Relaxed structures from a DFT study of CoCp2 adsorbed on α-cristobalite SiO2(101) with 2.4 OSiMe3 and 2.4 OH per nm²

They can include metastable forms and reference structures, such as a clean host or a free molecule. Learned potentials proposed many of the starting structures, and made any amorphous part.

A slab (C22CoH58O64Si36, net moment 1 μB), relaxed in r2SCAN+rVV10 with the first 40 atoms held:
181
Lattice="12.8567 0 0 -2.0524 12.6918 0 0 0 33" pbc="T T F"
H 7.08 2.814 5
H 3.353 5.987 5
H -0.375 9.16 5
H 8.755 12.333 5
H 1.73 0.184 5.474
H 10.859 3.357 5.474
H 7.132 6.53 5.474
H 3.405 9.703 5.474
O 5.86 1.102 6.332
O 2.133 4.275 6.332
O 11.262 7.448 6.332
O 7.535 10.621 6.332
Si 6.589 2.542 6.355
Si 2.862 5.715 6.355
Si -0.866 8.888 6.355
Si 8.264 12.061 6.355
Si 2.254 0.294 6.843
O 9.267 0.518 6.773
Si 11.383 3.467 6.843
O 5.539 3.691 6.773
Si 7.656 6.64 6.843
O 1.812 6.864 6.773
Si 3.929 9.813 6.843
O 10.941 10.037 6.773
O 0 2.816 6.898
O 9.129 5.989 6.898
O 5.402 9.162 6.898
O 1.675 12.335 6.898
Si 5.232 0.017 7.345
O 2.383 1.84 7.29
Si 1.505 3.19 7.345
O 11.512 5.013 7.29
Si 10.634 6.363 7.345
O 7.785 8.186 7.29
Si 6.907 9.536 7.345
O 4.058 11.358 7.29
O 7.806 2.577 7.414
O 4.078 5.75 7.414
O 0.351 8.923 7.414
O 9.48 12.096 7.414
Si 9.104 1.723 7.835
Si 5.377 4.892 7.846
Si 1.649 8.069 7.839
O 10.411 2.672 7.866
O 6.682 5.844 7.866
O 2.957 9.016 7.865
Si 10.778 11.235 7.854
O -0.774 12.19 7.865
O 5.278 0.633 8.838
O 10.674 6.993 8.832
O 6.937 10.149 8.846
O 1.519 3.801 8.851
O 8.885 1.126 9.31
O 5.178 4.296 9.332
O 1.434 7.483 9.323
O 10.586 10.639 9.344
O 9.619 5.056 10.233
O 2.112 11.397 10.224
Si 4.837 0.174 10.32
O 0.488 1.883 10.296
Si 10.254 6.543 10.323
O 5.891 8.206 10.25
Si 6.511 9.696 10.337
Si 1.124 3.366 10.359
O 11.096 0.577 10.664
O 7.376 3.763 10.72
O 3.64 6.934 10.673
Si 9.594 1.152 10.755
Si 5.864 4.317 10.795
Si 2.143 7.523 10.771
O -0.113 10.087 10.787
Si -1.619 10.666 10.827
O 3.732 1.201 10.892
O 9.143 7.557 10.908
O 5.389 10.692 10.939
O 0.026 4.369 10.999
O 6.108 0.206 11.31
Si 12.555 0.88 11.295
O 2.419 3.42 11.322
Si 8.869 4.057 11.267
O 11.541 6.594 11.29
Si 5.112 7.22 11.273
O 7.773 9.749 11.337
Si 1.388 10.417 11.297
O 9.67 2.657 11.353
O 5.913 5.823 11.395
O 2.21 9.025 11.372
O -1.548 12.178 11.403
O 8.723 0.211 11.719
Si 3.643 2.502 11.847
O 5.004 3.37 11.772
O 1.289 6.587 11.757
O 10.345 9.748 11.808
Si 5.313 12.034 11.846
Si -0.077 5.733 11.869
Si 9.002 8.85 11.876
O 12.468 1.486 12.797
O 8.887 4.672 12.769
O 5.063 7.834 12.774
O 1.43 11.06 12.786
H 12.077 2.357 12.914
H 8.451 5.518 12.912
H 4.694 8.714 12.898
H 1.078 11.946 12.915
O 3.402 2.002 13.356
O -0.295 5.42 13.432
O 8.729 8.34 13.368
H 0.026 8.507 13.39
O 5.15 11.662 13.401
H 7.63 2.104 13.464
H 5.962 1.672 13.843
H 11.203 8.223 13.843
H 3.897 4.992 14.084
H 9.928 0.368 14.19
C 6.981 1.679 14.233
C -0.626 8.166 14.199
H 0.963 3.641 14.412
H 6.395 9.889 14.367
H 6.94 6.06 14.546
H 2.306 6.843 14.469
H 5.281 4.031 14.601
Si -0.124 6.458 14.734
Si 5.486 12.659 14.709
C 4.243 4.279 14.836
Si 3.229 2.713 14.854
Si 8.132 8.186 14.906
H -0.511 8.88 15.018
C 7.318 12.68 15.049
H 0.895 2.015 15.089
H 7.016 2.35 15.093
C 1.414 2.975 15.148
H 8.602 5.718 15.065
C 6.557 9.144 15.146
C 7.753 6.387 15.203
H 5.694 8.478 15.152
C 1.648 6.555 15.292
H 7.714 11.695 15.3
H 2.015 5.621 15.713
H 4.226 4.79 15.802
H 10.617 5.738 15.807
H 9.72 9.844 15.814
H 9.566 0.652 15.896
H 3.483 11.853 15.908
H 3.437 0.547 16.029
H 4.946 1.46 16.149
H 1.238 3.394 16.142
C 11.672 5.745 16.086
H 1.733 7.327 16.063
H 10.306 8.215 16.142
C 9.411 8.834 16.096
H 6.592 9.667 16.104
C 3.861 1.546 16.152
H 9.004 3.703 16.247
H 7.4 6.255 16.23
C 4.537 11.983 16.156
H 11.965 4.712 16.292
H 4.927 11.013 16.465
H 6.403 3.898 16.927
H 11.773 6.312 17.014
H 4.606 12.663 17.01
H 3.562 1.907 17.141
C 8.55 3.258 17.12
H 8.984 8.888 17.102
C 7.155 3.352 17.477
H 9.441 6.538 17.86
H 10.252 2.19 18.087
C 9.203 2.44 18.071
C 6.964 2.638 18.673
C 9.108 6.101 18.789
H 6.926 6.646 18.829
Co 8.371 4.187 18.953
C 8.248 2.137 19.083
H 6.042 2.543 19.225
C 7.767 6.168 19.309
H 10.974 5.195 19.614
C 9.923 5.413 19.723
H 8.439 1.572 19.983
C 7.739 5.449 20.515
C 9.062 4.93 20.742
H 6.875 5.267 21.135
H 9.356 4.316 21.58

A slab (C22CoH58O64Si36, net moment 1 μB), relaxed in r2SCAN+rVV10 with the first 40 atoms held:
181
Lattice="12.8567 0 0 -2.0524 12.6918 0 0 0 33" pbc="T T F"
H 7.08 2.814 5
H 3.353 5.987 5
H -0.375 9.16 5
H 8.755 12.333 5
H 1.73 0.184 5.474
H 10.859 3.357 5.474
H 7.132 6.53 5.474
H 3.405 9.703 5.474
O 5.86 1.102 6.332
O 2.133 4.275 6.332
O 11.262 7.448 6.332
O 7.535 10.621 6.332
Si 6.589 2.542 6.355
Si 2.862 5.715 6.355
Si -0.866 8.888 6.355
Si 8.264 12.061 6.355
Si 2.254 0.294 6.843
O 9.267 0.518 6.773
Si 11.383 3.467 6.843
O 5.539 3.691 6.773
Si 7.656 6.64 6.843
O 1.812 6.864 6.773
Si 3.929 9.813 6.843
O 10.941 10.037 6.773
O 0 2.816 6.898
O 9.129 5.989 6.898
O 5.402 9.162 6.898
O 1.675 12.335 6.898
Si 5.232 0.017 7.345
O 2.383 1.84 7.29
Si 1.505 3.19 7.345
O 11.512 5.013 7.29
Si 10.634 6.363 7.345
O 7.785 8.186 7.29
Si 6.907 9.536 7.345
O 4.058 11.358 7.29
O 7.806 2.577 7.414
O 4.078 5.75 7.414
O 0.351 8.923 7.414
O 9.48 12.096 7.414
Si 9.102 1.721 7.842
Si 1.649 8.07 7.838
Si 10.778 11.238 7.847
O 10.411 2.669 7.867
Si 5.376 4.889 7.853
O 6.681 5.843 7.866
O 2.958 9.016 7.865
O -0.773 12.191 7.865
O 5.299 0.638 8.835
O 1.514 3.814 8.841
O 10.664 6.981 8.837
O 6.954 10.144 8.846
O 8.871 1.141 9.328
O 5.183 4.296 9.345
O 1.422 7.499 9.325
O 10.582 10.646 9.334
O 2.168 11.398 10.229
Si 4.865 0.186 10.321
O 0.473 1.889 10.276
Si 1.106 3.373 10.341
O 9.609 5.059 10.284
Si 10.254 6.541 10.333
O 5.927 8.215 10.292
Si 6.546 9.706 10.346
O 3.647 6.975 10.634
O 11.077 0.592 10.654
O -0.085 10.135 10.739
Si 9.579 1.172 10.777
O 7.355 3.775 10.776
Si 5.839 4.323 10.825
Si 2.144 7.535 10.766
Si -1.599 10.684 10.802
O 3.744 1.205 10.876
O 9.143 7.554 10.917
O 5.428 10.72 10.923
O 0.008 4.379 10.971
O 6.129 0.226 11.324
Si 12.539 0.891 11.279
O 2.404 3.429 11.294
Si 8.848 4.074 11.324
O 11.553 6.613 11.284
Si 5.102 7.239 11.288
O 7.818 9.774 11.336
Si 1.405 10.436 11.289
O 9.65 2.671 11.389
O 5.874 5.829 11.42
O 2.197 9.03 11.393
O -1.56 12.192 11.393
O 1.307 6.576 11.746
O 8.729 0.235 11.772
Si 3.608 2.5 11.836
O 4.968 3.374 11.802
O 10.401 9.733 11.778
Si -0.069 5.737 11.852
Si 9.045 8.861 11.867
Si 5.329 12.04 11.855
O 12.447 1.5 12.778
O 8.861 4.678 12.831
O 4.998 7.85 12.786
O 1.417 11.096 12.774
H 12.042 2.365 12.892
H 4.622 8.728 12.899
H 1.056 11.984 12.874
H 8.528 5.569 12.977
O 3.281 1.959 13.314
O -0.282 5.399 13.407
O 8.809 8.367 13.379
H 0.11 8.462 13.449
O 5.137 11.588 13.384
H 7.278 1.924 13.781
H 11.259 8.209 13.81
H 5.569 1.5 13.87
H 8.823 11.441 13.901
C -0.592 8.127 14.218
H 3.798 4.806 14.344
C 6.512 1.456 14.41
H 0.802 3.6 14.381
H 10.373 10.737 14.362
H 6.185 9.734 14.473
H 2.293 6.748 14.592
Si -0.155 6.396 14.745
C 9.326 10.839 14.662
Si 8.569 9.144 14.842
Si 4.988 12.414 14.825
Si 3 2.522 14.857
H 5.118 3.791 14.921
H 0.619 1.958 15.007
H 9.413 0.376 15.077
C 1.197 2.879 15.096
C 4.066 4.035 15.072
H 6.382 8.087 15.068
H -0.5 8.829 15.052
C 6.743 9.113 15.173
H 6.426 2.064 15.313
H 2.839 11.293 15.296
C 1.592 6.46 15.38
H 10.555 5.539 15.596
H 9.301 11.401 15.598
H 2.949 0.219 15.71
H 7.915 3.962 15.704
C 6.608 12.604 15.72
H 1.924 5.515 15.805
C 3.795 11.388 15.815
H 4.213 10.384 15.924
C 3.418 1.151 16.039
C 11.57 5.615 15.989
H 4.484 0.97 16.138
H 1.044 3.279 16.103
H 3.962 4.473 16.066
H 7.016 11.674 16.11
H 11.919 4.6 16.194
H 1.653 7.22 16.165
C 9.384 8.214 16.223
H 10.471 8.228 16.176
H 6.521 9.444 16.19
H 9.051 7.175 16.262
H 5.972 5.697 16.379
H 8.498 0.589 16.566
C 7.882 4.579 16.589
H 3.608 11.78 16.816
C 6.863 5.483 16.948
H 11.523 6.157 16.935
H 3.022 1.374 17.033
H 9.085 8.677 17.168
H 6.275 1.414 17.547
H 9.707 3.94 17.715
C 8.824 4.559 17.669
H 4.326 3.192 18.081
C 7.217 6.086 18.21
C 6.223 2.076 18.397
Co 7.01 4.037 18.455
C 8.46 5.561 18.621
C 5.209 3.011 18.674
H 6.63 6.825 18.735
C 7.23 2.23 19.404
H 8.158 1.679 19.451
H 8.986 5.795 19.533
C 5.553 3.697 19.895
C 6.767 3.165 20.378
H 4.968 4.474 20.362
H 7.302 3.483 21.259

A slab (C22CoH58O64Si36, net moment 1 μB), relaxed in r2SCAN+rVV10 with the first 40 atoms held:
181
Lattice="12.8567 0 0 -2.0524 12.6918 0 0 0 33" pbc="T T F"
H 7.08 2.814 5
H 3.353 5.987 5
H -0.375 9.16 5
H 8.755 12.333 5
H 1.73 0.184 5.474
H 10.859 3.357 5.474
H 7.132 6.53 5.474
H 3.405 9.703 5.474
O 5.86 1.102 6.332
O 2.133 4.275 6.332
O 11.262 7.448 6.332
O 7.535 10.621 6.332
Si 6.589 2.542 6.355
Si 2.862 5.715 6.355
Si -0.866 8.888 6.355
Si 8.264 12.061 6.355
Si 2.254 0.294 6.843
O 9.267 0.518 6.773
Si 11.383 3.467 6.843
O 5.539 3.691 6.773
Si 7.656 6.64 6.843
O 1.812 6.864 6.773
Si 3.929 9.813 6.843
O 10.941 10.037 6.773
O 0 2.816 6.898
O 9.129 5.989 6.898
O 5.402 9.162 6.898
O 1.675 12.335 6.898
Si 5.232 0.017 7.345
O 2.383 1.84 7.29
Si 1.505 3.19 7.345
O 11.512 5.013 7.29
Si 10.634 6.363 7.345
O 7.785 8.186 7.29
Si 6.907 9.536 7.345
O 4.058 11.358 7.29
O 7.806 2.577 7.414
O 4.078 5.75 7.414
O 0.351 8.923 7.414
O 9.48 12.096 7.414
Si 9.103 1.722 7.835
Si 5.377 4.891 7.848
Si 1.649 8.069 7.839
O 10.41 2.671 7.867
O 6.682 5.844 7.866
O 2.957 9.016 7.865
Si 10.778 11.235 7.854
O -0.774 12.19 7.865
O 5.276 0.638 8.835
O 1.522 3.802 8.85
O 10.668 6.997 8.83
O 6.945 10.152 8.844
O 8.878 1.121 9.31
O 5.182 4.296 9.335
O 1.433 7.487 9.324
O 10.587 10.642 9.345
O 9.604 5.072 10.239
O 2.114 11.411 10.235
Si 4.835 0.19 10.321
O 0.477 1.892 10.298
Si 10.245 6.555 10.323
O 5.885 8.222 10.253
Si 6.513 9.709 10.336
Si 1.118 3.374 10.356
O 11.091 0.57 10.652
O 7.37 3.764 10.742
O 3.638 6.944 10.674
Si 9.594 1.157 10.752
Si 5.859 4.325 10.803
Si 2.14 7.532 10.772
O -0.112 10.099 10.792
Si -1.621 10.674 10.829
O 3.731 1.22 10.89
O 9.138 7.573 10.908
O 5.396 10.722 10.92
O 0.018 4.386 10.979
O 6.11 0.232 11.306
Si 12.544 0.885 11.291
O 9.685 2.667 11.331
O 2.406 3.43 11.327
Si 8.87 4.06 11.271
O 11.536 6.608 11.285
Si 5.11 7.232 11.273
O 7.768 9.761 11.345
Si 1.388 10.428 11.303
O 5.912 5.835 11.392
O 2.209 9.035 11.373
O -1.552 12.188 11.404
O 8.721 0.238 11.738
O 4.991 3.389 11.785
O 1.284 6.598 11.759
O 10.343 9.758 11.812
Si 5.313 12.055 11.837
Si 3.632 2.515 11.854
Si -0.083 5.743 11.858
Si 8.999 8.862 11.883
O 12.438 1.491 12.792
O 8.907 4.651 12.781
O 5.061 7.846 12.774
O 1.43 11.067 12.794
H 12.066 2.371 12.899
H 4.691 8.726 12.897
H 1.07 11.95 12.923
H 8.436 5.47 12.961
O 3.382 2.002 13.356
O -0.304 5.41 13.415
O 8.734 8.356 13.377
H 0.036 8.503 13.439
O 5.13 11.658 13.382
H 7.551 2.098 13.625
H 11.197 8.226 13.838
H 5.863 1.653 13.885
H 3.865 4.968 14.181
C -0.642 8.15 14.22
H 9.794 0.34 14.348
C 6.857 1.638 14.335
H 0.915 3.624 14.404
H 6.86 6.072 14.388
H 6.427 9.913 14.358
H 2.266 6.803 14.561
H 5.237 3.992 14.705
Si -0.171 6.427 14.736
Si 5.351 12.597 14.748
Si 3.172 2.675 14.87
C 4.194 4.233 14.921
Si 8.095 8.147 14.892
H 0.84 1.974 15.025
H 8.46 5.654 15.045
C 1.352 2.934 15.127
C 7.631 6.358 15.113
H 5.671 8.526 15.137
H -0.546 8.845 15.058
C 6.557 9.162 15.137
H 6.837 2.274 15.223
C 7.157 12.681 15.203
C 1.58 6.502 15.356
H 7.577 11.729 15.529
H 10.524 5.705 15.69
H 3.274 11.691 15.692
H 1.931 5.558 15.768
H 4.159 4.713 15.902
H 3.305 0.476 15.994
H 9.346 0.712 16.012
C 11.565 5.68 16.016
H 9.661 9.725 15.971
C 4.302 11.778 16.049
H 1.154 3.315 16.133
H 7.185 6.228 16.104
H 1.645 7.257 16.146
H 10.263 8.076 16.136
C 9.363 8.687 16.144
H 6.605 9.679 16.097
H 4.831 1.351 16.174
C 3.749 1.462 16.152
H 8.802 3.458 16.184
H 11.829 4.631 16.176
H 4.668 10.77 16.247
H 11.66 1.904 16.698
H 11.634 6.194 16.978
H 4.283 12.321 16.995
H 3.43 1.807 17.14
H 8.926 8.63 17.146
C 8.576 3.458 17.241
H 7.456 1.545 17.53
C 11.493 1.895 17.766
C 7.847 2.462 17.94
H 9.463 5.405 17.922
H 8.414 12.632 18.099
C 8.919 4.507 18.167
H -0.448 3.842 18.422
C 10.883 0.849 18.503
Co 9.822 2.683 18.686
C 11.907 2.924 18.686
C 7.867 2.821 19.314
C 8.476 4.117 19.442
C 10.794 1.291 19.851
C 11.485 2.547 19.972
H 7.447 2.244 20.124
H 8.618 4.66 20.364
H 10.332 0.751 20.664
H 11.599 3.12 20.879

A slab (C22CoH58O64Si36, net moment 1 μB), relaxed in r2SCAN+rVV10 with the first 40 atoms held:
181
Lattice="12.8567 0 0 -2.0524 12.6918 0 0 0 33" pbc="T T F"
H 7.08 2.814 5
H 3.353 5.987 5
H -0.375 9.16 5
H 8.755 12.333 5
H 1.73 0.184 5.474
H 10.859 3.357 5.474
H 7.132 6.53 5.474
H 3.405 9.703 5.474
O 5.86 1.102 6.332
O 2.133 4.275 6.332
O 11.262 7.448 6.332
O 7.535 10.621 6.332
Si 6.589 2.542 6.355
Si 2.862 5.715 6.355
Si -0.866 8.888 6.355
Si 8.264 12.061 6.355
Si 2.254 0.294 6.843
O 9.267 0.518 6.773
Si 11.383 3.467 6.843
O 5.539 3.691 6.773
Si 7.656 6.64 6.843
O 1.812 6.864 6.773
Si 3.929 9.813 6.843
O 10.941 10.037 6.773
O 0 2.816 6.898
O 9.129 5.989 6.898
O 5.402 9.162 6.898
O 1.675 12.335 6.898
Si 5.232 0.017 7.345
O 2.383 1.84 7.29
Si 1.505 3.19 7.345
O 11.512 5.013 7.29
Si 10.634 6.363 7.345
O 7.785 8.186 7.29
Si 6.907 9.536 7.345
O 4.058 11.358 7.29
O 7.806 2.577 7.414
O 4.078 5.75 7.414
O 0.351 8.923 7.414
O 9.48 12.096 7.414
Si 9.104 1.723 7.833
Si 5.378 4.894 7.841
Si 1.648 8.067 7.842
O 10.411 2.672 7.865
O 6.682 5.846 7.865
O 2.956 9.015 7.866
Si 10.777 11.233 7.857
O -0.774 12.189 7.866
O 5.252 0.63 8.84
O 1.539 3.799 8.847
O 10.689 6.998 8.835
O 6.921 10.165 8.841
O 8.888 1.124 9.309
O 5.189 4.295 9.325
O 1.43 7.479 9.328
O 10.591 10.633 9.347
O 9.71 5.014 10.2
O 5.918 8.192 10.225
Si 4.883 0.161 10.34
O 0.6 1.836 10.309
Si 10.312 6.511 10.328
Si 6.537 9.682 10.334
O 2.184 11.372 10.282
Si 1.196 3.336 10.357
O 11.156 0.605 10.578
O 3.658 6.929 10.631
Si 9.645 1.139 10.73
O 7.433 3.798 10.664
Si 5.912 4.316 10.769
Si 2.155 7.497 10.769
O -0.085 10.095 10.76
Si -1.603 10.639 10.827
O 3.785 1.155 10.98
O 0.081 4.315 10.999
O 9.188 7.483 10.962
O 5.435 10.655 11.012
O 6.212 0.226 11.249
Si 8.923 4.048 11.235
Si 5.124 7.212 11.242
Si 12.593 0.865 11.279
O 2.514 3.421 11.282
O 11.606 6.55 11.289
O 7.839 9.718 11.278
Si 1.407 10.392 11.316
O 9.693 2.634 11.353
O 5.929 5.818 11.384
O 2.215 8.992 11.391
O -1.558 12.141 11.433
O 8.826 0.16 11.705
O 5.101 3.332 11.745
O 1.335 6.539 11.765
O 10.392 9.685 11.807
Si 5.379 12.046 11.846
Si 3.717 2.507 11.865
Si -0.024 5.674 11.876
Si 9.03 8.812 11.88
O 8.941 4.686 12.727
O 5.065 7.848 12.734
O 12.446 1.48 12.771
H 4.647 8.709 12.836
O 1.41 10.999 12.822
H 12.077 2.364 12.864
H 8.442 5.495 12.872
H 0.984 11.848 12.98
O 3.476 2.116 13.403
H 7.77 2.139 13.368
O -0.239 5.289 13.419
O 8.693 8.37 13.382
O 5.165 11.774 13.414
H 2.891 5.259 13.605
H -0.092 8.277 13.676
H 4.59 4.824 13.834
H 6.101 1.95 13.91
H 11.027 8.039 13.874
H 6.634 6.099 13.976
C 7.143 1.832 14.209
H 6.331 9.936 14.231
H 9.969 0.378 14.299
C 3.602 4.809 14.302
C -0.865 7.911 14.36
H 0.737 3.265 14.552
Si 7.548 0.087 14.71
Si 3.185 3.049 14.761
Si -0.477 6.153 14.827
C 7.259 6.324 14.843
Si 7.892 8.077 14.806
H 8.037 5.565 14.937
H 7.347 2.531 15.024
C 9.364 0.024 15.137
H 1.201 1.669 15.148
H 10.152 5.122 15.11
C 6.456 9.235 15.054
H -1.55 10.772 15.106
C 1.414 2.738 15.225
H 3.658 5.448 15.184
H -0.838 8.559 15.239
H 5.526 8.673 15.153
H 1.816 6.862 15.442
H 7.662 11.719 15.405
H 1.07 11.128 15.532
C 11.054 5.2 15.719
H 6.611 6.225 15.72
H 3.378 12.12 15.765
H 11.421 4.183 15.889
C 1.045 6.234 15.894
C -1.107 11.399 15.866
H 9.562 0.689 15.984
H 5.304 3 16.046
H 6.596 9.816 15.968
H 4.478 1.443 16.138
C 4.328 2.522 16.133
H 1.476 5.261 16.119
H 9.925 7.625 16.142
C 0.267 11.598 16.08
C 4.419 12.163 16.097
H 1.194 3.044 16.25
C 9.097 8.329 16.198
H 9.515 9.339 16.211
H 4.708 11.157 16.406
H 10.792 5.621 16.691
H 0.755 6.695 16.843
C -1.822 12.149 16.865
H 6.523 0.127 16.969
H 9.96 12.19 16.962
H 3.898 2.802 17.099
H 8.585 8.167 17.151
C 0.407 12.472 17.218
H -1.189 8.036 17.44
H 3.395 0.1 17.65
C 1.166 0.189 17.64
Co -0.586 10.805 17.843
H 1.364 8.748 17.94
C -0.849 8.743 18.179
C 0.482 9.113 18.442
H 0.939 0.844 18.466
H 10.082 9.495 19.041
C 11.161 9.532 19.03
C 0.461 10.113 19.48
C -0.877 10.306 19.897
H 1.33 10.607 19.887
H -1.22 11.003 20.645

A slab (C22CoH58O64Si36, net moment 1 μB), relaxed in r2SCAN+rVV10 with the first 40 atoms held:
181
Lattice="12.8567 0 0 -2.0524 12.6918 0 0 0 33" pbc="T T F"
H 7.08 2.81 5
H 3.35 5.99 5
H -0.38 9.16 5
H 8.76 12.33 5
H 1.73 0.18 5.47
H 10.86 3.36 5.47
H 7.13 6.53 5.47
H 3.4 9.7 5.47
O 5.86 1.1 6.33
O 2.13 4.28 6.33
O 11.26 7.45 6.33
O 7.54 10.62 6.33
Si 6.59 2.54 6.36
Si 2.86 5.72 6.36
Si -0.87 8.89 6.36
Si 8.26 12.06 6.36
Si 2.25 0.29 6.84
O 9.27 0.52 6.77
Si 11.38 3.47 6.84
O 5.54 3.69 6.77
Si 7.66 6.64 6.84
O 1.81 6.86 6.77
Si 3.93 9.81 6.84
O 10.94 10.04 6.77
O 0 2.82 6.9
O 9.13 5.99 6.9
O 5.4 9.16 6.9
O 1.68 12.34 6.9
Si 5.23 0.02 7.34
O 2.38 1.84 7.29
Si 1.5 3.19 7.34
O 11.51 5.01 7.29
Si 10.63 6.36 7.34
O 7.78 8.19 7.29
Si 6.91 9.54 7.34
O 4.06 11.36 7.29
O 7.81 2.58 7.41
O 4.08 5.75 7.41
O 0.35 8.92 7.41
O 9.48 12.1 7.41
Si 9.105 1.723 7.832
Si 5.378 4.891 7.845
Si 1.647 8.066 7.836
O 10.411 2.671 7.864
O 6.684 5.843 7.861
O 2.956 9.013 7.861
Si 10.775 11.236 7.852
O -0.774 12.186 7.864
O 5.286 0.636 8.833
O 1.524 3.804 8.845
O 10.677 7 8.82
O 6.936 10.153 8.845
O 8.876 1.123 9.305
O 5.184 4.297 9.334
O 1.427 7.484 9.32
O 10.58 10.643 9.342
O 9.573 5.083 10.204
O 2.105 11.424 10.242
Si 4.831 0.201 10.317
O 0.469 1.894 10.285
Si 1.106 3.378 10.347
Si 10.228 6.56 10.304
O 5.848 8.246 10.264
Si 6.499 9.724 10.342
O 11.083 0.575 10.653
Si 9.591 1.173 10.747
O 3.617 6.933 10.687
O 7.357 3.765 10.763
Si 5.85 4.336 10.808
Si 2.122 7.53 10.774
O -0.119 10.103 10.789
Si -1.627 10.676 10.826
O 3.729 1.246 10.86
O 9.121 7.591 10.863
O 5.397 10.747 10.94
O 0 4.391 10.954
O 6.093 0.245 11.322
Si 12.54 0.89 11.284
O 9.689 2.687 11.312
O 2.384 3.437 11.332
Si 8.866 4.076 11.26
O 11.503 6.603 11.287
Si 5.089 7.239 11.279
Si 1.381 10.431 11.303
O 5.908 5.851 11.383
O 2.199 9.037 11.367
O 7.754 9.761 11.355
O -1.559 12.191 11.398
O 8.71 0.271 11.739
Si 3.619 2.525 11.842
O 4.968 3.415 11.795
Si -0.111 5.737 11.848
O 1.249 6.606 11.756
O 10.335 9.759 11.806
Si 8.994 8.857 11.867
Si 5.307 12.083 11.853
O 12.441 1.5 12.784
O 8.934 4.682 12.761
O 5.035 7.838 12.787
O 1.419 11.062 12.798
H 12.06 2.376 12.896
H 8.476 5.508 12.946
H 4.692 8.728 12.915
H 1.086 11.956 12.925
O 3.372 1.981 13.334
O -0.335 5.383 13.4
O 8.756 8.309 13.351
O 5.143 11.716 13.409
H -0.034 8.485 13.455
H 7.625 2.174 13.633
H 11.141 8.18 13.891
H 5.958 1.726 13.992
H 9.917 0.413 14.202
C -0.69 8.112 14.247
H 6.81 6.065 14.301
H 6.544 9.969 14.275
C 6.978 1.703 14.379
H 0.923 3.584 14.418
H 3.924 4.871 14.399
H 2.22 6.869 14.422
Si -0.177 6.39 14.727
Si 5.493 12.658 14.748
Si 3.14 2.553 14.88
H 5.246 3.835 14.93
Si 8.085 8.115 14.856
H 0.77 1.94 15.036
C 9.381 0.022 15.07
C 1.331 2.872 15.136
C 4.194 4.074 15.096
H 8.361 5.613 15.052
C 7.55 6.343 15.059
H 5.685 8.645 15.064
H -0.582 8.795 15.094
C 6.61 9.22 15.063
C 1.606 6.487 15.242
H 7.02 2.325 15.277
H 7.756 11.743 15.322
H 2.013 5.526 15.551
H 10.586 5.56 15.75
H 3.229 0.26 15.805
H 9.579 0.699 15.907
H 3.532 11.695 15.892
H 7.044 6.26 16.025
H 9.705 9.599 15.99
H 6.674 9.736 16.023
H 4.752 1.107 16.089
C 3.671 1.225 16.065
H 1.156 3.263 16.143
H 4.094 4.47 16.111
C 11.633 5.613 16.055
H 1.714 7.172 16.087
C 9.345 8.579 16.145
H 11.972 4.591 16.241
H 10.208 7.917 16.168
C 4.566 11.903 16.173
H 4.317 6.712 16.258
H 5.019 10.963 16.487
H 3.192 9.063 16.916
H 11.686 6.159 16.999
H 4.553 12.572 17.037
H 3.339 1.476 17.076
C 4.517 7.284 17.15
H 8.865 8.541 17.128
C 3.909 8.515 17.509
H 1.683 5.109 17.885
C 5.338 6.898 18.241
H 5.9 5.978 18.317
H 0.686 7.545 18.452
C 1.877 5.685 18.776
C 4.467 8.959 18.759
Co 3.423 7.138 18.957
C 1.372 6.98 19.065
C 5.346 7.961 19.213
H 4.208 9.871 19.275
C 2.799 5.364 19.805
H 3.403 4.471 19.858
H 5.889 7.959 20.145
C 1.873 7.394 20.35
C 2.754 6.399 20.805
H 1.647 8.326 20.843
H 3.334 6.422 21.714
